Relaxed structures from a DFT study of an adlayer of NH2 on Al-terminated γ-TiAl(110)

They can include metastable forms and reference structures, such as a clean host or a free molecule. Learned potentials proposed many of the starting structures, and made any amorphous part.

A slab (Al48H44N22Ti36), relaxed in rev-vdW-DF2 with the first 48 atoms held:
150
Lattice="12.1905 0 0 -4.0635 11.2331 0 0 0 25" pbc="T T F"
Al 0 1.404 6
Al 4.064 1.404 6
Al 8.127 1.404 6
Al 0 4.212 6
Al 4.064 4.212 6
Al 8.127 4.212 6
Al 0 7.021 6
Al 4.064 7.021 6
Al 8.127 7.021 6
Al 0 9.829 6
Al 4.064 9.829 6
Al 8.127 9.829 6
Ti 2.032 0 7.404
Ti 6.095 0 7.404
Ti 10.159 0 7.404
Ti 2.032 2.808 7.404
Ti 6.095 2.808 7.404
Ti 10.159 2.808 7.404
Ti -2.032 5.617 7.404
Ti 2.032 5.617 7.404
Ti 6.095 5.617 7.404
Ti -2.032 8.425 7.404
Ti 2.032 8.425 7.404
Ti 6.095 8.425 7.404
Al 0 1.404 8.808
Al 4.064 1.404 8.808
Al 8.127 1.404 8.808
Al 0 4.212 8.808
Al 4.064 4.212 8.808
Al 8.127 4.212 8.808
Al 0 7.021 8.808
Al 4.064 7.021 8.808
Al 8.127 7.021 8.808
Al 0 9.829 8.808
Al 4.064 9.829 8.808
Al 8.127 9.829 8.808
Ti 2.032 0 10.212
Ti 6.095 0 10.212
Ti 10.159 0 10.212
Ti 2.032 2.808 10.212
Ti 6.095 2.808 10.212
Ti 10.159 2.808 10.212
Ti -2.032 5.617 10.212
Ti 2.032 5.617 10.212
Ti 6.095 5.617 10.212
Ti -2.032 8.425 10.212
Ti 2.032 8.425 10.212
Ti 6.095 8.425 10.212
Al 0.066 7.049 11.543
Al 8.135 1.45 11.616
Al 0.067 4.152 11.56
Al 4.053 4.199 11.633
Al 4.072 7.01 11.591
Al 8.068 7.01 11.61
Al 4.114 9.825 11.557
Al 4.033 1.336 11.654
Al -0.051 1.385 11.719
Al 8.093 4.284 11.682
Al 8.045 9.797 11.693
Al -0.012 9.851 11.653
Ti 2.074 2.747 12.905
Ti 10.12 2.952 12.94
Ti 2.093 5.632 12.918
Ti -1.998 8.358 12.873
Ti 2.139 8.49 12.881
Ti 2.225 11.144 12.937
Ti 6.015 2.796 12.984
Ti -1.629 5.582 12.956
Ti 5.985 8.38 12.981
Ti 10.046 0.006 13.146
Ti 6.028 5.652 13.139
Ti -2.123 11.142 13.076
H 0.879 4.126 14.101
H 8.541 7.258 14.141
Al 0.014 6.953 14.301
Al 7.996 1.608 14.421
N 9.449 6.779 14.394
Al 0.174 9.705 14.408
Al 8.614 4.824 14.469
N 5.777 1.357 14.602
N 1.829 4.169 14.582
N 1.984 6.965 14.65
Al 3.867 1.279 14.711
N 5.707 3.948 14.711
Al 4.055 6.882 14.747
H 6.024 0.314 14.784
Al -0.213 1.351 14.764
N 9.992 1.489 14.8
Al 3.817 4.095 14.801
H 1.979 8.04 14.817
N -2.469 9.749 14.764
Al 7.787 9.842 14.787
N 1.774 1.264 14.905
H 9.932 2.59 14.863
H 6.336 4.848 14.863
H -2.277 8.733 14.885
N 5.591 9.915 14.915
H 1.825 2.302 15.041
H 5.61 8.853 14.989
Al 3.548 10.004 15.116
H -2.492 6.982 15.369
H 6.125 1.699 15.53
H 1.583 4.519 15.525
Al 6.823 6.715 15.516
H 6.069 3.483 15.553
Al -0.905 4.691 15.612
H 1.838 6.588 15.602
H -2.066 10.124 15.632
H 9.793 1.284 15.793
N -0.144 8.183 15.829
H 1.877 0.905 15.869
H 5.767 10.196 15.893
N 0.021 10.97 15.912
N 3.773 2.626 16.145
N -0.312 2.863 16.123
N 3.789 5.488 16.134
N 3.829 8.29 16.12
N 7.635 8.365 16.177
N 7.678 2.241 16.279
N 7.816 11.217 16.256
H 7.8 3.24 16.439
N 9.471 4.786 16.373
H -1.013 8.289 16.369
H 0.929 10.938 16.414
H 0.603 8.24 16.538
H 0.574 2.985 16.63
H 8.538 8.199 16.649
H -0.68 10.767 16.636
H 2.955 5.551 16.733
H 3.038 8.035 16.725
H 2.966 2.618 16.776
H 4.591 2.665 16.762
H 4.608 5.504 16.76
H 4.609 8.373 16.786
N 3.039 10.727 16.806
H 11.063 0.065 16.877
H 11.252 2.503 16.859
N 0.347 5.399 16.928
H 7.052 8.727 16.946
H -3.582 11.121 16.907
H 9.32 3.951 16.951
H 9.18 5.559 16.987
H 6.878 0.447 17.084
H 8.115 1.761 17.074
N 6.579 5.988 17.227
H 0.178 6.352 17.255
H 6.516 4.998 17.464
H 3.137 10.163 17.652
H 0.428 4.83 17.78
H 6.745 6.506 18.09

A slab (Al48H44N22Ti36), relaxed in rev-vdW-DF2 with the first 48 atoms held:
150
Lattice="12.1905 0 0 -4.0635 11.2331 0 0 0 25" pbc="T T F"
Al 0 1.404 6
Al 4.064 1.404 6
Al 8.127 1.404 6
Al 0 4.212 6
Al 4.064 4.212 6
Al 8.127 4.212 6
Al 0 7.021 6
Al 4.064 7.021 6
Al 8.127 7.021 6
Al 0 9.829 6
Al 4.064 9.829 6
Al 8.127 9.829 6
Ti 2.032 0 7.404
Ti 6.095 0 7.404
Ti 10.159 0 7.404
Ti 2.032 2.808 7.404
Ti 6.095 2.808 7.404
Ti 10.159 2.808 7.404
Ti -2.032 5.617 7.404
Ti 2.032 5.617 7.404
Ti 6.095 5.617 7.404
Ti -2.032 8.425 7.404
Ti 2.032 8.425 7.404
Ti 6.095 8.425 7.404
Al 0 1.404 8.808
Al 4.064 1.404 8.808
Al 8.127 1.404 8.808
Al 0 4.212 8.808
Al 4.064 4.212 8.808
Al 8.127 4.212 8.808
Al 0 7.021 8.808
Al 4.064 7.021 8.808
Al 8.127 7.021 8.808
Al 0 9.829 8.808
Al 4.064 9.829 8.808
Al 8.127 9.829 8.808
Ti 2.032 0 10.212
Ti 6.095 0 10.212
Ti 10.159 0 10.212
Ti 2.032 2.808 10.212
Ti 6.095 2.808 10.212
Ti 10.159 2.808 10.212
Ti -2.032 5.617 10.212
Ti 2.032 5.617 10.212
Ti 6.095 5.617 10.212
Ti -2.032 8.425 10.212
Ti 2.032 8.425 10.212
Ti 6.095 8.425 10.212
Al 4.1 1.406 11.608
Al 8.114 1.406 11.572
Al -0.023 4.197 11.626
Al 4.045 4.234 11.649
Al 8.152 4.242 11.633
Al -0.013 7.022 11.572
Al 8.164 7.022 11.607
Al 4.04 9.814 11.626
Al 0.025 9.859 11.633
Al 8.108 9.85 11.649
Al -0.026 1.38 11.656
Al 4.038 6.996 11.657
Ti 6.095 2.826 12.934
Ti 10.166 2.814 12.895
Ti -2.032 8.442 12.934
Ti 2.039 8.431 12.896
Ti 2.12 0.058 12.969
Ti 2.054 2.74 12.968
Ti 1.951 5.551 12.966
Ti 6.184 5.674 12.968
Ti 6.118 8.356 12.968
Ti 6.014 11.167 12.966
Ti 6.119 0.032 13.16
Ti -2.009 5.648 13.16
Al 8.144 1.594 14.273
Al 0.017 7.21 14.273
H 1.984 1.47 14.365
H 6.049 7.086 14.365
Al 0.027 1.643 14.537
N 6.033 4.26 14.534
Al 4.091 7.261 14.536
N -2.095 9.876 14.534
Al 4.074 4.298 14.573
Al 8.137 9.914 14.573
N 10.193 1.562 14.74
Al 8.025 4.34 14.683
N 2.067 7.178 14.74
Al -0.103 9.956 14.682
H 10.272 0.517 14.83
Al 3.872 1.446 14.755
N 5.803 1.44 14.832
H 1.86 3.246 14.837
N 1.981 4.31 14.766
H 2.147 6.134 14.829
N -2.324 7.056 14.833
Al 7.936 7.062 14.755
H 5.917 8.863 14.835
N 6.043 9.926 14.766
H 5.945 2.472 14.942
H -2.181 8.088 14.942
N 10.114 4.445 15.122
N 1.986 10.061 15.121
Al -0.047 4.711 15.193
Al 4.016 10.329 15.194
H 10.177 3.442 15.283
H 2.049 9.059 15.281
H 6.035 4.281 15.563
H -2.093 9.897 15.563
H 6.174 1.073 15.722
H 9.989 1.712 15.742
H -1.953 6.689 15.723
H 1.861 7.328 15.741
H 2.063 4.546 15.773
H 6.129 10.161 15.772
N 0.099 0.186 15.864
N 4.164 5.804 15.863
N 8.004 2.76 15.953
N -0.123 8.376 15.953
N 0.074 2.947 16.064
N 3.906 2.941 16.077
H 9.98 4.841 16.074
N 4.137 8.565 16.065
N 7.969 8.557 16.076
H 1.851 10.457 16.073
N 3.713 0.07 16.173
N 7.776 5.686 16.173
H 0.977 0.207 16.392
H 5.042 5.826 16.39
H 7.149 2.727 16.521
H -0.978 8.343 16.522
H 11.56 0.256 16.588
H 0.932 2.857 16.623
H 3.434 5.873 16.588
H 4.994 8.475 16.625
H 2.816 0.052 16.667
H 4.684 2.806 16.737
H 8.748 2.828 16.662
H 3.095 3.083 16.69
H 6.879 5.668 16.668
H 0.621 8.445 16.662
H 8.747 8.423 16.737
H 7.157 8.697 16.689
H -0.665 2.77 16.761
H 3.396 8.387 16.76
H 4.405 0.192 16.924
N 0.377 5.525 16.878
H 8.469 5.808 16.925
N 4.439 11.143 16.879
H 8.306 0.871 17.149
H 0.181 6.487 17.147
H 0.233 4.951 17.714
H 4.296 10.568 17.714

A slab (Al48H44N22Ti36), relaxed in rev-vdW-DF2 with the first 48 atoms held:
150
Lattice="12.1905 0 0 -4.0635 11.2331 0 0 0 25" pbc="T T F"
Al 0 1.404 6
Al 4.064 1.404 6
Al 8.127 1.404 6
Al 0 4.212 6
Al 4.064 4.212 6
Al 8.127 4.212 6
Al 0 7.021 6
Al 4.064 7.021 6
Al 8.127 7.021 6
Al 0 9.829 6
Al 4.064 9.829 6
Al 8.127 9.829 6
Ti 2.032 0 7.404
Ti 6.095 0 7.404
Ti 10.159 0 7.404
Ti 2.032 2.808 7.404
Ti 6.095 2.808 7.404
Ti 10.159 2.808 7.404
Ti -2.032 5.617 7.404
Ti 2.032 5.617 7.404
Ti 6.095 5.617 7.404
Ti -2.032 8.425 7.404
Ti 2.032 8.425 7.404
Ti 6.095 8.425 7.404
Al 0 1.404 8.808
Al 4.064 1.404 8.808
Al 8.127 1.404 8.808
Al 0 4.212 8.808
Al 4.064 4.212 8.808
Al 8.127 4.212 8.808
Al 0 7.021 8.808
Al 4.064 7.021 8.808
Al 8.127 7.021 8.808
Al 0 9.829 8.808
Al 4.064 9.829 8.808
Al 8.127 9.829 8.808
Ti 2.032 0 10.212
Ti 6.095 0 10.212
Ti 10.159 0 10.212
Ti 2.032 2.808 10.212
Ti 6.095 2.808 10.212
Ti 10.159 2.808 10.212
Ti -2.032 5.617 10.212
Ti 2.032 5.617 10.212
Ti 6.095 5.617 10.212
Ti -2.032 8.425 10.212
Ti 2.032 8.425 10.212
Ti 6.095 8.425 10.212
Al 4.1 1.405 11.607
Al 8.114 1.405 11.572
Al -0.024 4.197 11.625
Al 4.045 4.233 11.649
Al 8.152 4.241 11.634
Al -0.013 7.022 11.572
Al 8.164 7.021 11.607
Al 4.04 9.813 11.626
Al 8.108 9.849 11.648
Al 0.025 9.858 11.633
Al -0.026 1.379 11.656
Al 4.037 6.996 11.656
Ti 6.095 2.823 12.934
Ti 10.166 2.812 12.896
Ti -2.032 8.44 12.934
Ti 2.038 8.43 12.896
Ti 2.12 0.057 12.969
Ti 2.053 2.739 12.967
Ti 1.95 5.549 12.965
Ti 6.185 5.673 12.969
Ti 6.117 8.355 12.967
Ti 6.015 11.165 12.965
Ti 6.119 0.031 13.159
Ti -2.008 5.647 13.16
Al 8.144 1.592 14.272
Al 0.016 7.208 14.272
H 1.982 1.47 14.365
H 6.046 7.087 14.365
Al 0.026 1.641 14.535
N 6.031 4.258 14.535
Al 4.089 7.258 14.533
N -2.096 9.875 14.534
Al 4.073 4.296 14.572
Al 8.137 9.913 14.573
N 10.191 1.559 14.739
Al 8.023 4.338 14.683
N 2.064 7.175 14.738
Al -0.104 9.954 14.681
H 10.272 0.515 14.829
Al 3.87 1.444 14.755
N 5.8 1.437 14.832
H 1.858 3.242 14.835
N 1.978 4.307 14.765
H 2.146 6.13 14.827
N -2.327 7.054 14.832
Al 7.933 7.06 14.756
H 5.92 8.858 14.834
N 6.041 9.923 14.764
H 5.945 2.468 14.942
H -2.182 8.086 14.942
N 10.112 4.441 15.118
N 1.986 10.056 15.115
Al -0.047 4.709 15.191
Al 4.016 10.326 15.189
H 10.176 3.438 15.277
H 2.049 9.053 15.272
H 6.033 4.279 15.563
H -2.094 9.896 15.563
H 6.173 1.069 15.721
H 9.988 1.709 15.741
H -1.955 6.686 15.721
H 1.86 7.324 15.739
H 2.065 4.542 15.771
H 6.131 10.157 15.77
N 0.098 0.184 15.864
N 4.162 5.801 15.862
N 8.003 2.757 15.952
N -0.124 8.373 15.952
N 0.072 2.945 16.062
N 3.904 2.939 16.076
H 9.979 4.835 16.072
N 4.134 8.562 16.06
N 7.966 8.555 16.077
H 1.852 10.448 16.07
N 3.714 0.067 16.173
N 7.776 5.683 16.175
H 0.976 0.207 16.392
H 5.039 5.824 16.391
H 7.148 2.725 16.522
H -0.978 8.341 16.521
H 11.559 0.255 16.588
H 0.93 2.855 16.623
H 3.431 5.872 16.586
H 4.991 8.473 16.622
H 2.818 0.042 16.671
H 4.683 2.804 16.735
H 8.747 2.825 16.661
H 3.093 3.082 16.69
H 6.88 5.66 16.671
H 0.62 8.442 16.66
H 8.745 8.421 16.737
H 7.155 8.697 16.69
H -0.668 2.767 16.757
H 3.392 8.385 16.754
H 4.408 0.189 16.923
N 0.376 5.523 16.876
H 8.469 5.806 16.925
N 4.438 11.14 16.874
H 8.303 0.867 17.145
H 0.179 6.484 17.146
H 0.237 4.948 17.712
H 4.299 10.564 17.71

A slab (Al48H48N24Ti36), relaxed in rev-vdW-DF2 with the first 48 atoms held:
156
Lattice="12.1905 0 0 -4.0635 11.2331 0 0 0 25" pbc="T T F"
Al 0 1.404 6
Al 4.064 1.404 6
Al 8.127 1.404 6
Al 0 4.212 6
Al 4.064 4.212 6
Al 8.127 4.212 6
Al 0 7.021 6
Al 4.064 7.021 6
Al 8.127 7.021 6
Al 0 9.829 6
Al 4.064 9.829 6
Al 8.127 9.829 6
Ti 2.032 0 7.404
Ti 6.095 0 7.404
Ti 10.159 0 7.404
Ti 2.032 2.808 7.404
Ti 6.095 2.808 7.404
Ti 10.159 2.808 7.404
Ti -2.032 5.617 7.404
Ti 2.032 5.617 7.404
Ti 6.095 5.617 7.404
Ti -2.032 8.425 7.404
Ti 2.032 8.425 7.404
Ti 6.095 8.425 7.404
Al 0 1.404 8.808
Al 4.064 1.404 8.808
Al 8.127 1.404 8.808
Al 0 4.212 8.808
Al 4.064 4.212 8.808
Al 8.127 4.212 8.808
Al 0 7.021 8.808
Al 4.064 7.021 8.808
Al 8.127 7.021 8.808
Al 0 9.829 8.808
Al 4.064 9.829 8.808
Al 8.127 9.829 8.808
Ti 2.032 0 10.212
Ti 6.095 0 10.212
Ti 10.159 0 10.212
Ti 2.032 2.808 10.212
Ti 6.095 2.808 10.212
Ti 10.159 2.808 10.212
Ti -2.032 5.617 10.212
Ti 2.032 5.617 10.212
Ti 6.095 5.617 10.212
Ti -2.032 8.425 10.212
Ti 2.032 8.425 10.212
Ti 6.095 8.425 10.212
Al 4.09 9.824 11.543
Al 4.076 1.353 11.645
Al 8.148 1.368 11.608
Al -0.045 4.205 11.629
Al 4.097 4.248 11.616
Al 8.109 4.18 11.597
Al 8.122 7.061 11.602
Al -0.023 9.76 11.637
Al 0.001 1.461 11.683
Al -0.033 6.933 11.7
Al 4.075 7.093 11.663
Al 8.138 9.864 11.652
Ti 6.146 5.743 12.847
Ti 2.034 0.002 12.934
Ti 10.158 0.079 12.896
Ti 6.14 2.614 12.866
Ti 6.127 8.574 12.922
Ti 2.11 11.019 12.946
Ti 2.136 2.902 13.019
Ti 9.996 5.58 12.965
Ti -2.081 8.358 12.985
Ti 10.024 2.843 13.163
Ti 2.41 5.726 13.294
Ti 1.735 8.257 13.251
H 7.113 4.474 14.143
H 0.553 5.034 14.101
H 3.568 8.853 14.144
H 10.078 1.351 14.332
N 6.169 4.064 14.447
Al 4.248 4.246 14.405
Al -0.056 9.808 14.382
H 1.029 1.53 14.471
N 1.108 4.22 14.475
N 2.061 1.4 14.608
N 6.159 6.99 14.617
N 6.21 1.232 14.672
Al 4.251 1.402 14.665
H 7.019 1.891 14.697
N -2.275 6.8 14.747
N 3.079 9.644 14.655
N 6 9.892 14.685
N -2.085 9.721 14.779
H 6.011 10.955 14.847
H 5.336 6.418 14.899
H 5.921 7.944 14.925
H -1.76 5.91 14.986
Al 8.005 6.699 14.98
Al 7.953 9.898 14.953
H 6.622 0.375 15.074
H -2.14 10.722 15.057
H 1.79 4.612 15.167
H 2.292 9.214 15.194
H 6.353 3.805 15.42
H -1.919 7.435 15.486
H 2.139 1.255 15.623
Al 8.91 3.524 15.705
Al -0.495 3.927 15.655
H -1.897 9.234 15.69
Al 0.466 7.484 15.828
N 4.145 2.917 15.937
Al 4.546 9.811 15.892
N 0.08 11.104 15.933
Al 3.176 6.663 16.098
N 8.045 8.296 16.142
N 7.954 5.245 16.312
H 3.258 3.009 16.442
N 0.117 5.638 16.53
H 0.939 11.096 16.497
H 1.382 2.569 16.561
H 6.975 5.128 16.606
H -0.703 11.143 16.614
H 7.011 1.984 16.659
H 4.872 2.885 16.666
H 5.497 7.562 16.749
N 4.575 8.009 16.719
H 8.905 8.341 16.709
Al -0.035 0.567 16.842
N 0.377 2.514 16.751
H 7.27 8.366 16.809
H 1.044 5.355 16.919
N -1.036 8.214 16.932
N 7.95 2.251 16.994
N 10.242 3.815 17.11
N 1.872 7.836 17.134
H 8.424 5.579 17.165
H 2.096 8.832 17.241
H -0.44 5.794 17.379
H -0.721 9.094 17.357
H 3.717 4.595 17.521
N 3.086 5.394 17.5
Al 8.615 0.503 17.599
H 0.297 2.87 17.715
H 10.341 3.008 17.727
H 10.101 4.619 17.731
H -1.292 7.62 17.731
H 4.301 8.105 17.705
N 1.49 0.125 17.849
H 7.776 2.825 17.835
N 10.554 0.682 18.08
H 1.631 7.507 18.077
H -2.43 10.379 18.112
H 3.004 5.731 18.466
H 1.808 0.694 18.642
H 6.599 11.026 18.594
H 10.716 1.372 18.834
N 7.612 0.232 19.114
H 3.447 10.558 19.565
H 7.322 0.949 19.779

A slab (Al48H48N24Ti36), relaxed in rev-vdW-DF2 with the first 48 atoms held:
156
Lattice="12.1905 0 0 -4.0635 11.2331 0 0 0 25" pbc="T T F"
Al 0 1.404 6
Al 4.064 1.404 6
Al 8.127 1.404 6
Al 0 4.212 6
Al 4.064 4.212 6
Al 8.127 4.212 6
Al 0 7.021 6
Al 4.064 7.021 6
Al 8.127 7.021 6
Al 0 9.829 6
Al 4.064 9.829 6
Al 8.127 9.829 6
Ti 2.032 0 7.404
Ti 6.095 0 7.404
Ti 10.159 0 7.404
Ti 2.032 2.808 7.404
Ti 6.095 2.808 7.404
Ti 10.159 2.808 7.404
Ti -2.032 5.617 7.404
Ti 2.032 5.617 7.404
Ti 6.095 5.617 7.404
Ti -2.032 8.425 7.404
Ti 2.032 8.425 7.404
Ti 6.095 8.425 7.404
Al 0 1.404 8.808
Al 4.064 1.404 8.808
Al 8.127 1.404 8.808
Al 0 4.212 8.808
Al 4.064 4.212 8.808
Al 8.127 4.212 8.808
Al 0 7.021 8.808
Al 4.064 7.021 8.808
Al 8.127 7.021 8.808
Al 0 9.829 8.808
Al 4.064 9.829 8.808
Al 8.127 9.829 8.808
Ti 2.032 0 10.212
Ti 6.095 0 10.212
Ti 10.159 0 10.212
Ti 2.032 2.808 10.212
Ti 6.095 2.808 10.212
Ti 10.159 2.808 10.212
Ti -2.032 5.617 10.212
Ti 2.032 5.617 10.212
Ti 6.095 5.617 10.212
Ti -2.032 8.425 10.212
Ti 2.032 8.425 10.212
Ti 6.095 8.425 10.212
Al 0.022 1.409 11.641
Al 4.085 1.409 11.641
Al 8.149 1.409 11.641
Al -0.011 4.282 11.6
Al 4.052 4.282 11.6
Al 8.116 4.282 11.6
Al 0.022 7.026 11.641
Al 4.085 7.026 11.642
Al 8.149 7.026 11.641
Al -0.011 9.899 11.6
Al 4.052 9.899 11.6
Al 8.116 9.899 11.6
Ti 2.017 2.883 12.77
Ti 6.081 2.883 12.77
Ti 10.144 2.883 12.77
Ti -2.046 8.499 12.769
Ti 2.017 8.499 12.77
Ti 6.081 8.5 12.77
Ti 2.06 0.122 13.252
Ti 6.123 0.122 13.252
Ti 10.186 0.122 13.251
Ti -2.005 5.739 13.251
Ti 2.06 5.739 13.252
Ti 6.123 5.739 13.252
Al 0.111 4.245 14.316
Al 4.174 4.245 14.317
Al 8.237 4.245 14.316
Al 0.11 9.861 14.317
Al 4.173 9.862 14.316
Al 8.239 9.861 14.317
N 2.373 1.642 14.827
N 6.436 1.642 14.827
N 10.5 1.642 14.827
H 2.403 2.682 14.817
H 6.466 2.682 14.817
H 10.53 2.681 14.818
N -1.691 7.258 14.826
N 2.373 7.259 14.827
N 6.437 7.259 14.827
H -1.661 8.298 14.816
H 2.403 8.299 14.817
H 6.466 8.298 14.819
Al 0.267 1.294 15.027
Al 4.33 1.294 15.029
Al 8.394 1.294 15.028
Al 0.267 6.91 15.027
Al 4.33 6.91 15.029
Al 8.394 6.91 15.028
N -1.511 4.765 15.218
N 2.553 4.767 15.219
N 6.616 4.766 15.219
N -1.511 10.383 15.219
N 2.553 10.383 15.22
N 6.617 10.382 15.217
H 1.918 4.096 15.641
H 5.981 4.096 15.641
H 10.044 4.095 15.639
H -2.145 9.712 15.641
H 1.917 9.713 15.642
H 5.981 9.711 15.64
H 2.148 1.401 15.827
H 6.212 1.401 15.827
H 10.275 1.399 15.827
H -1.915 7.016 15.826
H 2.148 7.017 15.827
H 6.212 7.016 15.827
N 0.378 3.065 15.976
N 4.441 3.065 15.976
N 8.505 3.065 15.976
H -1.27 5.359 16.031
H 2.793 5.361 16.032
H 6.858 5.36 16.032
N 0.377 8.681 15.975
N 4.441 8.682 15.976
N 8.505 8.682 15.976
H -1.271 10.977 16.032
H 2.794 10.977 16.033
H 6.858 10.975 16.03
H 1.139 2.884 16.642
H 5.202 2.885 16.642
H 9.266 2.885 16.642
H -0.426 3.26 16.579
H 3.637 3.26 16.579
H 7.701 3.26 16.579
H -2.924 8.501 16.642
H 1.138 8.501 16.642
H 5.202 8.502 16.642
H -0.427 8.876 16.578
H 3.637 8.877 16.579
H 7.701 8.876 16.579
N 0.565 0.585 16.803
N 4.629 0.586 16.805
N 8.694 0.585 16.803
N 0.565 6.202 16.803
N 4.629 6.202 16.804
N 8.693 6.202 16.804
H 0.663 5.216 17.047
H 4.727 5.217 17.048
H 8.791 5.217 17.048
H -3.401 10.833 17.047
H 0.663 10.833 17.049
H 4.728 10.833 17.047
H 0.094 1.038 17.591
H 4.158 1.039 17.592
H 8.223 1.038 17.591
H 0.094 6.654 17.591
H 4.16 6.656 17.592
H 8.223 6.655 17.592

A slab (Al48H48N24Ti36), relaxed in rev-vdW-DF2 with the first 48 atoms held:
156
Lattice="12.1905 0 0 -4.0635 11.2331 0 0 0 25" pbc="T T F"
Al 0 1.404 6
Al 4.064 1.404 6
Al 8.127 1.404 6
Al 0 4.212 6
Al 4.064 4.212 6
Al 8.127 4.212 6
Al 0 7.021 6
Al 4.064 7.021 6
Al 8.127 7.021 6
Al 0 9.829 6
Al 4.064 9.829 6
Al 8.127 9.829 6
Ti 2.032 0 7.404
Ti 6.095 0 7.404
Ti 10.159 0 7.404
Ti 2.032 2.808 7.404
Ti 6.095 2.808 7.404
Ti 10.159 2.808 7.404
Ti -2.032 5.617 7.404
Ti 2.032 5.617 7.404
Ti 6.095 5.617 7.404
Ti -2.032 8.425 7.404
Ti 2.032 8.425 7.404
Ti 6.095 8.425 7.404
Al 0 1.404 8.808
Al 4.064 1.404 8.808
Al 8.127 1.404 8.808
Al 0 4.212 8.808
Al 4.064 4.212 8.808
Al 8.127 4.212 8.808
Al 0 7.021 8.808
Al 4.064 7.021 8.808
Al 8.127 7.021 8.808
Al 0 9.829 8.808
Al 4.064 9.829 8.808
Al 8.127 9.829 8.808
Ti 2.032 0 10.212
Ti 6.095 0 10.212
Ti 10.159 0 10.212
Ti 2.032 2.808 10.212
Ti 6.095 2.808 10.212
Ti 10.159 2.808 10.212
Ti -2.032 5.617 10.212
Ti 2.032 5.617 10.212
Ti 6.095 5.617 10.212
Ti -2.032 8.425 10.212
Ti 2.032 8.425 10.212
Ti 6.095 8.425 10.212
Al -0.001 9.799 11.537
Al 0.014 1.408 11.625
Al 4.049 1.424 11.569
Al 8.128 1.405 11.617
Al 4.064 4.23 11.62
Al 4.071 7.027 11.65
Al 4.066 9.851 11.645
Al 0.011 4.215 11.698
Al 8.116 4.188 11.672
Al 0.006 6.978 11.656
Al 8.116 7.011 11.677
Al 8.13 9.839 11.653
Ti 1.95 11.225 12.848
Ti 6.035 2.786 12.908
Ti -2.004 8.447 12.949
Ti 6.08 8.445 12.93
Ti -1.967 11.207 12.864
Ti 10.163 0.048 13.002
Ti 2.072 2.847 12.992
Ti 10.165 2.758 12.95
Ti 10.126 5.626 12.969
Ti 2.093 5.669 12.993
Ti 2.02 8.461 12.963
Ti 6.073 5.572 13.09
H 1.04 1.435 14.238
H 7.165 1.393 14.278
H 10.178 1.427 14.292
Al 0.008 9.827 14.311
Al 4.057 1.331 14.53
N 6.125 9.739 14.533
N 2.041 1.338 14.59
N 6.153 1.355 14.59
Al 4.159 9.871 14.623
Al -0.003 3.705 14.707
Al 8.132 3.928 14.688
Al 4.062 4.138 14.721
Al 8.106 6.788 14.71
Al 8.072 9.856 14.654
N 10.156 3.906 14.797
N 2.03 4.058 14.838
N -2.058 6.903 14.8
Al 4.077 6.884 14.757
Al -0.009 6.982 14.847
N -2.039 9.767 14.774
N 2.11 9.798 14.757
N 6.113 4.147 14.868
N 6.093 6.893 14.91
N 2.045 6.955 14.886
H -2.086 7.947 14.865
H 1.974 7.992 14.95
H -2.125 10.803 14.937
H 2.142 10.845 14.865
H 6.062 3.11 15.022
H 10.224 4.925 14.975
H 1.869 5.058 15.023
H 6.124 7.939 14.992
H 6.105 9.941 15.544
H 6.215 1.22 15.615
H 1.923 1.3 15.615
H -1.792 9.438 15.723
H 1.879 9.545 15.731
H 10.129 3.521 15.75
H 2.105 3.672 15.791
H 6.092 4.523 15.826
H -2.015 6.745 15.821
H 6.101 6.596 15.904
H 2.049 6.765 15.902
N 0.024 11.02 15.901
N 4.1 2.613 16.04
N -0.038 5.29 15.968
N 8.122 8.338 16.004
N 4.114 8.434 16.048
N 8.215 5.376 16.133
N 4.007 5.499 16.222
N 8.178 2.558 16.298
Al 8.455 0.617 16.386
N -0.062 2.485 16.369
Al 11.922 0.535 16.48
N -0.123 7.966 16.546
H -0.793 11.135 16.522
H 0.844 11.16 16.513
H -0.848 5.283 16.61
H 0.739 5.267 16.649
H 8.934 8.363 16.634
H 3.309 2.484 16.686
H 4.914 2.551 16.664
H 9.053 5.39 16.735
H 7.322 8.347 16.651
H 4.925 8.408 16.679
H 3.313 8.47 16.692
H 7.293 2.694 16.812
H 3.178 5.427 16.829
H 7.455 5.369 16.83
H 0.024 8.951 16.776
H 0.792 2.665 16.922
H 4.78 5.487 16.903
H -0.78 2.907 16.984
H 8.842 3 16.957
N 10.158 0.531 17.426
H -0.027 7.44 17.422
N 6.946 0.339 17.512
N 1.21 0.3 17.632
H 2.701 10.619 17.844
H -2.618 10.584 17.937
H 6.047 10.884 17.961
H 10.154 1.259 18.165
H 6.804 0.944 18.331
H 1.34 0.899 18.457
